Relaxed structures: amorphous SrZrO3 on 4H-SiC

The learned potential PET-MAD made the insulator by melting and quenching. DFT then relaxed each cell, the stacks only partly.

A periodic stack with two interfaces, and hydrogen caps where the channel is cut (C120H24O69Si120Sr19Zr19), relaxed in r2SCAN:
371
Lattice="9.2284 5.328 0 -9.2284 5.328 0 0 0 47.7815" pbc="T T T"
Si -1.576 7.995 0.028
Si 1.514 7.994 -0.003
Si 1.546 2.594 0.086
Si 0.005 5.311 0.118
Si 3.049 5.303 0.082
Si -4.635 7.974 0.069
C -3.072 1.786 0.502
C -4.611 4.411 0.566
C -1.542 4.431 0.637
C 4.604 4.439 0.643
C 7.654 4.44 0.637
C -3.092 7.077 0.622
C -0.017 7.107 0.626
C 3.052 7.091 0.623
C 1.521 9.769 0.583
C -0.004 1.736 0.655
C 1.536 4.4 0.676
C -6.146 7.07 0.669
Si -3.074 1.781 2.47
Si -0.003 1.765 2.525
Si -7.693 4.442 2.495
Si -4.611 4.433 2.479
Si -1.545 4.437 2.516
Si 1.54 4.43 2.548
Si 4.617 4.441 2.53
Si 7.682 4.443 2.518
Si -6.15 7.093 2.534
Si -3.079 7.094 2.51
Si -0.003 7.107 2.522
Si 3.074 7.106 2.515
C -1.538 0.888 3.142
C 1.538 0.888 3.142
C -6.152 3.552 3.142
C -3.076 3.552 3.142
C 0 3.552 3.142
C 3.076 3.552 3.142
C 6.152 3.552 3.142
C -4.614 6.216 3.142
C -1.538 6.216 3.142
C 1.538 6.216 3.142
C 4.614 6.216 3.142
C 0 8.88 3.142
Si -1.538 0.888 5.036
Si 1.538 0.888 5.036
Si -6.152 3.552 5.036
Si -3.076 3.552 5.036
Si 0 3.552 5.036
Si 3.076 3.552 5.036
Si 6.152 3.552 5.036
Si -4.614 6.216 5.036
Si -1.538 6.216 5.036
Si 1.538 6.216 5.036
Si 4.614 6.216 5.036
Si 0 8.88 5.036
C -3.076 1.776 5.666
C 0 1.776 5.666
C 3.076 1.776 5.666
C -7.69 4.44 5.666
C -4.614 4.44 5.666
C -1.538 4.44 5.666
C 1.538 4.44 5.666
C 4.614 4.44 5.666
C 7.69 4.44 5.666
C -3.076 7.104 5.666
C 0 7.104 5.666
C 3.076 7.104 5.666
Si -3.076 1.776 7.554
Si 0 1.776 7.554
Si 3.076 1.776 7.554
Si -7.69 4.44 7.554
Si -4.614 4.44 7.554
Si -1.538 4.44 7.554
Si 1.538 4.44 7.554
Si 4.614 4.44 7.554
Si 7.69 4.44 7.554
Si -3.076 7.104 7.554
Si 0 7.104 7.554
Si 3.076 7.104 7.554
C 0 0 8.178
C -4.614 2.664 8.178
C -1.538 2.664 8.178
C 1.538 2.664 8.178
C 4.614 2.664 8.178
C -6.152 5.328 8.178
C -3.076 5.328 8.178
C 0 5.328 8.178
C 3.076 5.328 8.178
C 6.152 5.328 8.178
C -1.538 7.992 8.178
C 1.538 7.992 8.178
Si 0 0 10.071
Si -4.614 2.664 10.071
Si -1.538 2.664 10.071
Si 1.538 2.664 10.071
Si 4.614 2.664 10.071
Si -6.152 5.328 10.071
Si -3.076 5.328 10.071
Si 0 5.328 10.071
Si 3.076 5.328 10.071
Si 6.152 5.328 10.071
Si -1.538 7.992 10.071
Si 1.538 7.992 10.071
C -3.076 1.776 10.702
C 0 1.776 10.702
C 3.076 1.776 10.702
C -7.69 4.44 10.702
C -4.614 4.44 10.702
C -1.538 4.44 10.702
C 1.538 4.44 10.702
C 4.614 4.44 10.702
C 7.69 4.44 10.702
C -3.076 7.104 10.702
C 0 7.104 10.702
C 3.076 7.104 10.702
H -3.076 1.776 11.772
H 0 1.776 11.772
H 3.076 1.776 11.772
H -7.69 4.44 11.772
H -4.614 4.44 11.772
H -1.538 4.44 11.772
H 1.538 4.44 11.772
H 4.614 4.44 11.772
H 7.69 4.44 11.772
H -3.076 7.104 11.772
H 0 7.104 11.772
H 3.076 7.104 11.772
H -3.076 1.776 15.632
H 0 1.776 15.632
H 3.076 1.776 15.632
H -7.69 4.44 15.632
H -4.614 4.44 15.632
H -1.538 4.44 15.632
H 1.538 4.44 15.632
H 4.614 4.44 15.632
H 7.69 4.44 15.632
H -3.076 7.104 15.632
H 0 7.104 15.632
H 3.076 7.104 15.632
C -3.076 1.776 16.702
C 0 1.776 16.702
C 3.076 1.776 16.702
C -7.69 4.44 16.702
C -4.614 4.44 16.702
C -1.538 4.44 16.702
C 1.538 4.44 16.702
C 4.614 4.44 16.702
C 7.69 4.44 16.702
C -3.076 7.104 16.702
C 0 7.104 16.702
C 3.076 7.104 16.702
Si 0 0 17.333
Si -4.614 2.664 17.333
Si -1.538 2.664 17.333
Si 1.538 2.664 17.333
Si 4.614 2.664 17.333
Si -6.152 5.328 17.333
Si -3.076 5.328 17.333
Si 0 5.328 17.333
Si 3.076 5.328 17.333
Si 6.152 5.328 17.333
Si -1.538 7.992 17.333
Si 1.538 7.992 17.333
C 0 0 19.227
C -4.614 2.664 19.227
C -1.538 2.664 19.227
C 1.538 2.664 19.227
C 4.614 2.664 19.227
C -6.152 5.328 19.227
C -3.076 5.328 19.227
C 0 5.328 19.227
C 3.076 5.328 19.227
C 6.152 5.328 19.227
C -1.538 7.992 19.227
C 1.538 7.992 19.227
Si -3.076 1.776 19.85
Si 0 1.776 19.85
Si 3.076 1.776 19.85
Si -7.69 4.44 19.85
Si -4.614 4.44 19.85
Si -1.538 4.44 19.85
Si 1.538 4.44 19.85
Si 4.614 4.44 19.85
Si 7.69 4.44 19.85
Si -3.076 7.104 19.85
Si 0 7.104 19.85
Si 3.076 7.104 19.85
C -3.076 1.776 21.738
C 0 1.776 21.738
C 3.076 1.776 21.738
C -7.69 4.44 21.738
C -4.614 4.44 21.738
C -1.538 4.44 21.738
C 1.538 4.44 21.738
C 4.614 4.44 21.738
C 7.69 4.44 21.738
C -3.076 7.104 21.738
C 0 7.104 21.738
C 3.076 7.104 21.738
Si -1.538 0.888 22.369
Si 1.538 0.888 22.369
Si -6.152 3.552 22.369
Si -3.076 3.552 22.369
Si 0 3.552 22.369
Si 3.076 3.552 22.369
Si 6.152 3.552 22.369
Si -4.614 6.216 22.369
Si -1.538 6.216 22.369
Si 1.538 6.216 22.369
Si 4.614 6.216 22.369
Si 0 8.88 22.369
C -1.538 0.888 24.262
C 1.538 0.888 24.262
C -6.152 3.552 24.262
C -3.076 3.552 24.262
C 0 3.552 24.262
C 3.076 3.552 24.262
C 6.152 3.552 24.262
C -4.614 6.216 24.262
C -1.538 6.216 24.262
C 1.538 6.216 24.262
C 4.614 6.216 24.262
C 0 8.88 24.262
Si -3.077 1.778 24.899
Si -0.008 1.766 24.862
Si -7.687 4.438 24.896
Si -4.609 4.438 24.917
Si -1.535 4.445 24.913
Si 1.545 4.434 24.876
Si 4.623 4.447 24.866
Si -6.147 7.096 24.867
Si -3.09 7.114 24.928
Si 0 7.104 24.917
Si 3.078 7.124 24.884
Si -1.532 9.762 24.892
C -0.024 1.752 26.731
C 4.637 4.493 26.726
C -6.153 7.086 26.73
C -3.064 1.781 26.784
C -7.677 4.449 26.787
C -4.588 4.448 26.816
C 1.584 4.417 26.769
C -1.513 4.461 26.821
C 0.006 7.101 26.836
C 3.081 7.171 26.752
C -1.512 9.749 26.784
C -3.127 7.153 26.859
Si 1.526 2.59 27.269
Si 3.124 5.414 27.28
Si -1.531 2.665 27.392
Si 4.495 2.769 27.424
Si -6.129 5.332 27.407
Si 0.063 5.314 27.431
Si 6.188 5.33 27.375
Si 0.016 10.644 27.384
Si -4.589 2.671 27.478
Si -3.065 5.362 27.467
Si -1.551 7.981 27.454
Si 1.551 8.012 27.456
O 1.421 2.437 28.922
O 3.128 5.58 28.908
O -1.434 2.602 29.029
O 4.052 3.046 28.992
O 6.288 5.224 29.009
O -4.513 2.609 29.095
O 0.356 5.24 29.053
O -9.187 5.313 29.077
O -6.176 5.35 29.056
O -3.01 5.422 29.088
O -1.558 8.004 29.121
O 1.56 8.13 29.104
Zr 2.068 4.174 29.828
Zr -0.019 1.829 30.351
Zr -7.302 4.347 30.399
Zr -1.622 9.663 30.369
Sr -4.2 6.96 30.532
Sr -2.985 3.677 30.557
Sr 4.703 6.007 30.606
Sr -0.378 6.546 30.897
O 0.411 3.584 31.177
O -1.524 0.899 31.387
O -7.849 6.065 31.438
O 0.083 8.981 31.4
O 2.89 4.73 31.491
O 6.187 3.707 31.554
O -5.652 4.04 31.664
O -2.49 5.587 32.111
O -5.344 7.056 32.796
Sr -0.018 0.052 33.316
Sr 1.544 3.953 33.277
Zr -5.481 5.218 33.301
Sr 5.406 3.197 33.721
O 0.084 5.903 33.756
Zr -1.787 5.263 33.928
O -1.099 3.255 34.083
O -7.069 4.921 34.373
O -3.953 4.82 34.649
O 3.563 4.517 34.653
O -2.238 7.106 34.963
O -0.41 0.858 35.785
Zr -0.839 2.851 35.987
Sr 0.075 6.906 36.02
Sr -4.791 2.948 36.076
O -1.493 4.931 36.23
O -4.981 7.378 36.276
O 1.268 3.263 36.368
Zr 3.273 3.789 36.376
Sr -7.331 5.832 36.559
Zr -3.309 6.122 36.586
O -2.528 2.262 36.973
O 2.187 8.614 37.1
O -4.285 4.734 37.521
O 4.189 5.112 37.507
Sr 7.228 5.356 37.733
O -2.31 7.241 38.05
O 0.57 6.991 38.602
O -8.609 5.163 38.651
Zr 1.561 8.801 38.952
Sr -3.25 3.165 39.143
Sr 3.136 5.966 39.406
Zr -1.167 6.709 39.562
O -1.561 4.743 39.788
O 3.503 8.433 39.816
O 6.907 6.234 39.951
O -0.926 8.424 40.648
Sr -0.096 0.751 40.881
O 3.606 4.412 41.137
O 1.49 6.272 41.173
O 1.471 9.342 41.186
O 0.422 3.373 41.513
Sr 6.017 4.69 41.671
Zr -5.641 3.872 41.811
Zr -1.453 4.285 41.805
O -3.491 3.689 41.94
O -1.201 6.229 42.006
Zr 0.489 7.775 42.098
Zr 1.976 4.529 42.183
O -5.852 5.537 42.691
O 7.65 5.757 43.343
O 2.586 8.214 43.267
O -1.056 3.927 43.771
O 1.246 5.779 43.85
O 4.283 5.954 43.825
O -0.26 8.575 43.77
O 2.536 3.47 43.914
O -3.334 8.728 43.877
Sr -2.898 2.315 44.517
Sr -7.673 4.937 44.511
Sr -4.557 6.28 44.615
Sr -1.202 6.396 44.641
Zr 4.282 4.192 44.83
Zr 7.573 4.393 44.819
Zr 2.752 6.948 44.869
Zr 0.541 3.749 45.07
O 4.372 7.837 46.032
O -1.174 2.779 46.125
O 6.038 5.228 46.06
O -2.976 5.322 46.068
O 8.997 5.251 46.112
O -6.104 5.365 46.119
O 1.541 7.971 46.122
O 1.538 2.53 46.23
O 4.503 2.73 46.219
O 3.022 5.269 46.185
O -1.62 8.093 46.185
O 0.132 5.258 46.254
Si -1.464 2.677 47.739
Si -6.142 5.318 47.737
Si -3.063 5.304 47.699
Si 4.563 7.973 47.684
Si 6.123 5.312 47.752
Si 9.18 5.309 47.764

A periodic stack with two interfaces, and hydrogen caps where the channel is cut (C120H24O69Si120Sr19Zr19), relaxed in r2SCAN:
371
Lattice="9.2284 5.328 0 -9.2284 5.328 0 0 0 46.3081" pbc="T T T"
Si -6.166 5.336 -0.003
Si -3.092 5.25 0.018
Si -4.576 7.953 0.043
Si 1.514 7.979 0.03
Si 4.575 7.953 0.036
Si -1.553 2.63 0.054
Si 3.043 5.337 0.072
C 0.03 1.782 0.569
C -4.65 4.411 0.62
C 1.51 4.439 0.608
C 4.602 4.42 0.619
C 7.681 4.442 0.584
C -6.146 7.1 0.616
C -3.06 7.051 0.624
C -0.015 7.095 0.623
C 6.125 7.074 0.625
C 1.529 9.769 0.613
C -1.561 4.399 0.663
C 3.054 7.102 0.672
Si 0.011 1.779 2.49
Si 3.074 1.774 2.512
Si -7.693 4.441 2.505
Si -4.622 4.433 2.517
Si -1.541 4.434 2.526
Si 1.529 4.436 2.505
Si 4.615 4.436 2.514
Si 7.689 4.441 2.489
Si -3.068 7.09 2.51
Si -0.003 7.103 2.505
Si 3.072 7.106 2.538
Si 6.145 7.096 2.518
C -1.538 0.888 3.142
C 1.538 0.888 3.142
C -6.152 3.552 3.142
C -3.076 3.552 3.142
C 0 3.552 3.142
C 3.076 3.552 3.142
C 6.152 3.552 3.142
C -4.614 6.216 3.142
C -1.538 6.216 3.142
C 1.538 6.216 3.142
C 4.614 6.216 3.142
C 0 8.88 3.142
Si -1.538 0.888 5.036
Si 1.538 0.888 5.036
Si -6.152 3.552 5.036
Si -3.076 3.552 5.036
Si 0 3.552 5.036
Si 3.076 3.552 5.036
Si 6.152 3.552 5.036
Si -4.614 6.216 5.036
Si -1.538 6.216 5.036
Si 1.538 6.216 5.036
Si 4.614 6.216 5.036
Si 0 8.88 5.036
C -3.076 1.776 5.666
C 0 1.776 5.666
C 3.076 1.776 5.666
C -7.69 4.44 5.666
C -4.614 4.44 5.666
C -1.538 4.44 5.666
C 1.538 4.44 5.666
C 4.614 4.44 5.666
C 7.69 4.44 5.666
C -3.076 7.104 5.666
C 0 7.104 5.666
C 3.076 7.104 5.666
Si -3.076 1.776 7.554
Si 0 1.776 7.554
Si 3.076 1.776 7.554
Si -7.69 4.44 7.554
Si -4.614 4.44 7.554
Si -1.538 4.44 7.554
Si 1.538 4.44 7.554
Si 4.614 4.44 7.554
Si 7.69 4.44 7.554
Si -3.076 7.104 7.554
Si 0 7.104 7.554
Si 3.076 7.104 7.554
C 0 0 8.178
C -4.614 2.664 8.178
C -1.538 2.664 8.178
C 1.538 2.664 8.178
C 4.614 2.664 8.178
C -6.152 5.328 8.178
C -3.076 5.328 8.178
C 0 5.328 8.178
C 3.076 5.328 8.178
C 6.152 5.328 8.178
C -1.538 7.992 8.178
C 1.538 7.992 8.178
Si 0 0 10.071
Si -4.614 2.664 10.071
Si -1.538 2.664 10.071
Si 1.538 2.664 10.071
Si 4.614 2.664 10.071
Si -6.152 5.328 10.071
Si -3.076 5.328 10.071
Si 0 5.328 10.071
Si 3.076 5.328 10.071
Si 6.152 5.328 10.071
Si -1.538 7.992 10.071
Si 1.538 7.992 10.071
C -3.076 1.776 10.702
C 0 1.776 10.702
C 3.076 1.776 10.702
C -7.69 4.44 10.702
C -4.614 4.44 10.702
C -1.538 4.44 10.702
C 1.538 4.44 10.702
C 4.614 4.44 10.702
C 7.69 4.44 10.702
C -3.076 7.104 10.702
C 0 7.104 10.702
C 3.076 7.104 10.702
H -3.076 1.776 11.772
H 0 1.776 11.772
H 3.076 1.776 11.772
H -7.69 4.44 11.772
H -4.614 4.44 11.772
H -1.538 4.44 11.772
H 1.538 4.44 11.772
H 4.614 4.44 11.772
H 7.69 4.44 11.772
H -3.076 7.104 11.772
H 0 7.104 11.772
H 3.076 7.104 11.772
H -3.076 1.776 15.632
H 0 1.776 15.632
H 3.076 1.776 15.632
H -7.69 4.44 15.632
H -4.614 4.44 15.632
H -1.538 4.44 15.632
H 1.538 4.44 15.632
H 4.614 4.44 15.632
H 7.69 4.44 15.632
H -3.076 7.104 15.632
H 0 7.104 15.632
H 3.076 7.104 15.632
C -3.076 1.776 16.702
C 0 1.776 16.702
C 3.076 1.776 16.702
C -7.69 4.44 16.702
C -4.614 4.44 16.702
C -1.538 4.44 16.702
C 1.538 4.44 16.702
C 4.614 4.44 16.702
C 7.69 4.44 16.702
C -3.076 7.104 16.702
C 0 7.104 16.702
C 3.076 7.104 16.702
Si 0 0 17.333
Si -4.614 2.664 17.333
Si -1.538 2.664 17.333
Si 1.538 2.664 17.333
Si 4.614 2.664 17.333
Si -6.152 5.328 17.333
Si -3.076 5.328 17.333
Si 0 5.328 17.333
Si 3.076 5.328 17.333
Si 6.152 5.328 17.333
Si -1.538 7.992 17.333
Si 1.538 7.992 17.333
C 0 0 19.227
C -4.614 2.664 19.227
C -1.538 2.664 19.227
C 1.538 2.664 19.227
C 4.614 2.664 19.227
C -6.152 5.328 19.227
C -3.076 5.328 19.227
C 0 5.328 19.227
C 3.076 5.328 19.227
C 6.152 5.328 19.227
C -1.538 7.992 19.227
C 1.538 7.992 19.227
Si -3.076 1.776 19.85
Si 0 1.776 19.85
Si 3.076 1.776 19.85
Si -7.69 4.44 19.85
Si -4.614 4.44 19.85
Si -1.538 4.44 19.85
Si 1.538 4.44 19.85
Si 4.614 4.44 19.85
Si 7.69 4.44 19.85
Si -3.076 7.104 19.85
Si 0 7.104 19.85
Si 3.076 7.104 19.85
C -3.076 1.776 21.738
C 0 1.776 21.738
C 3.076 1.776 21.738
C -7.69 4.44 21.738
C -4.614 4.44 21.738
C -1.538 4.44 21.738
C 1.538 4.44 21.738
C 4.614 4.44 21.738
C 7.69 4.44 21.738
C -3.076 7.104 21.738
C 0 7.104 21.738
C 3.076 7.104 21.738
Si -1.538 0.888 22.368
Si 1.538 0.888 22.368
Si -6.152 3.552 22.368
Si -3.076 3.552 22.368
Si 0 3.552 22.368
Si 3.076 3.552 22.368
Si 6.152 3.552 22.368
Si -4.614 6.216 22.368
Si -1.538 6.216 22.368
Si 1.538 6.216 22.368
Si 4.614 6.216 22.368
Si 0 8.88 22.368
C -1.538 0.888 24.262
C 1.538 0.888 24.262
C -6.152 3.552 24.262
C -3.076 3.552 24.262
C 0 3.552 24.262
C 3.076 3.552 24.262
C 6.152 3.552 24.262
C -4.614 6.216 24.262
C -1.538 6.216 24.262
C 1.538 6.216 24.262
C 4.614 6.216 24.262
C 0 8.88 24.262
Si 0.014 1.765 24.848
Si -1.536 4.448 24.828
Si 6.144 7.097 24.842
Si -7.686 4.439 24.919
Si -4.615 4.445 24.901
Si 1.552 4.445 24.89
Si 4.62 4.445 24.937
Si -6.151 7.101 24.927
Si -3.083 7.104 24.914
Si -0.005 7.103 24.897
Si 3.069 7.112 24.917
Si -1.533 9.766 24.907
C -3.07 1.778 26.749
C -1.513 4.44 26.731
C 0.029 1.767 26.766
C -7.672 4.449 26.812
C -4.579 4.439 26.767
C 1.563 4.453 26.76
C 4.639 4.48 26.85
C 7.721 4.463 26.79
C -6.16 7.094 26.825
C -3.081 7.103 26.806
C -0.035 7.091 26.79
C 3.062 7.131 26.814
Si -1.514 2.655 26.954
Si -4.606 2.681 27.419
Si 1.544 2.705 27.433
Si -3.051 5.309 27.434
Si 0.03 5.293 27.359
Si -1.576 8.035 27.414
Si 1.49 8.005 27.409
Si 4.602 2.676 27.452
Si -9.196 5.329 27.483
Si -6.094 5.291 27.479
Si 3.066 5.363 27.482
Si 6.223 5.358 27.477
O -4.458 2.599 29.011
O 1.373 2.788 29.031
O -2.829 5.165 29.024
O -0.033 5.214 29.023
O 1.233 7.981 29.04
O 0.099 0.129 29.097
O 4.572 2.688 29.058
O -5.954 5.146 29.099
O 2.955 5.409 29.097
O 6.414 5.541 29.09
O -1.587 8.135 29.07
Zr -0.258 6.893 30.033
Sr -2.478 2.954 30.215
Sr 4.696 4.634 30.387
Sr -7.329 6.408 30.427
Sr -3.979 6.413 30.619
Sr 3.066 8.174 30.566
Sr 1.59 4.291 30.879
Sr 7.991 4.803 30.89
O 1.092 6.615 31.415
O -1.663 6.974 31.633
O 3.421 2.601 31.853
O -0.573 3.719 32.033
O -3.394 4.432 31.993
O 4.088 6.527 31.987
O 6.837 6.631 32.17
O 0.429 1.042 32.342
Zr -1.734 5.144 32.813
O -6.651 4.028 32.852
O 5.824 3.946 32.971
Zr 5.224 5.909 33.405
Zr -1.032 2.117 33.458
Sr 1.813 7.108 33.605
O -0.361 9.407 33.563
Zr 4.115 2.699 33.723
Zr -7.816 5.32 33.778
O -3.451 6.674 33.768
Zr -1.815 8.025 33.825
O 3.267 4.684 33.872
O -0.636 6.398 34.113
Sr -4.564 4.411 34.245
O -1.877 3.807 34.423
O -6.185 6.4 34.389
O 6.972 6.182 34.743
O 0.226 1.56 35
O 4.321 6.858 34.996
O -1.874 8.607 35.744
Zr 8.382 5.064 35.818
O 1.203 9.941 35.816
O 4.103 3.249 35.859
Zr 3.232 5.198 35.898
O 1.697 6.499 36.019
Sr -0.324 5.112 36.174
Sr 2.248 1.782 36.647
Sr -3.21 1.926 36.817
O -4.636 4.108 36.801
O 1.879 4.218 37.398
Sr 2.33 8.47 37.383
O 7.62 5.534 37.502
O 4.294 5.599 37.586
Sr 5.833 3.576 37.681
O -1.731 4.473 37.946
Zr -3.649 4.737 38.359
O -3.831 6.71 38.695
O 2.125 1.233 39.02
Zr 2.796 5.017 39.01
O -3.272 2.899 39.409
O 0.874 8.9 39.41
O 3.118 7.118 39.535
O 3.927 3.535 39.581
O -5.232 4.678 39.847
Sr -0.863 3.248 39.93
Zr -5.282 6.904 40.142
O 1.204 5.377 40.249
Zr -8.032 5.407 40.374
Zr -4.74 2.796 40.733
Zr 1.269 7.456 40.769
O -0.424 0.889 40.988
O 2.32 1.44 41.716
O -4.254 7.102 41.864
O -0.26 7.209 41.912
O 1.517 9.379 41.95
O -1.482 3.903 42.211
O 5.673 7.02 42.157
O 2.938 7.15 42.229
O -4.661 4.076 42.381
O 3.634 4.226 42.523
Sr 1.241 5.262 43.045
Sr -0.93 9.403 42.984
Sr -2.182 6.389 43.07
Sr 0.066 1.922 43.194
Zr 3.531 2.342 43.215
Zr -2.964 3.357 43.417
Zr 4.466 5.841 43.403
Zr -6.406 3.703 43.484
O 0.049 0.043 44.62
O 1.819 2.763 44.565
O 5.986 5.319 44.602
O -6.145 5.362 44.623
O 4.503 7.875 44.636
O -1.673 2.529 44.722
O -3.148 4.97 44.695
O -0.252 5.295 44.695
O -4.482 7.864 44.72
O -1.582 8.001 44.662
O 1.601 8.034 44.691
O 3.025 5.481 44.752
Si 1.591 2.692 46.243
Si 0.003 10.652 46.246
Si -0.066 5.317 46.285
Si 6.131 5.3 46.275
Si -1.543 7.978 46.269
